Relaxed crystal structures

Zr4CuO2 (R-3m), relaxed in r2SCAN:
{"group": "R-3m", "cell": {"a": 3.296, "c": 34.916}, "sites": [["Cu", "3a", 0, 0, 0], ["Zr", "6c", 0, 0, 0.2781], ["Zr", "6c", 0, 0, 0.1304], ["O", "6c", 0, 0, 0.426]]}

ZrTi2O (Cc), relaxed in r2SCAN:
{"group": "Cc", "cell": {"a": 9.009, "b": 5.448, "c": 5.791, "beta": 121.94}, "sites": [["Ti", "4a", 0, 0.0737, 0], ["Ti", "4a", 0.1803, 0.3913, 0.5012], ["Zr", "4a", 0.3456, 0.0946, 0.0202], ["O", "4a", 0.4321, 0.2587, 0.757]]}

ZrTi2O (P1), no spin, relaxed in r2SCAN:
{"group": "P1", "cell": {"a": 5.904, "b": 5.129, "c": 5.378, "alpha": 62.78, "beta": 118.61, "gamma": 88.45}, "sites": [["Zr", "1a", 0.5136, 0.1878, 0.0417], ["Zr", "1a", 0.9899, 0.4134, 0.3586], ["Ti", "1a", 0, 0.0737, 0], ["Ti", "1a", 0.4581, 0.8545, 0.6921], ["Ti", "1a", 0.4835, 0.547, 0.3596], ["Ti", "1a", 0.9709, 0.7156, 0.7177], ["O", "1a", 0.2359, 0.9467, 0.8644], ["O", "1a", 0.7353, 0.4677, 0.8478]]}
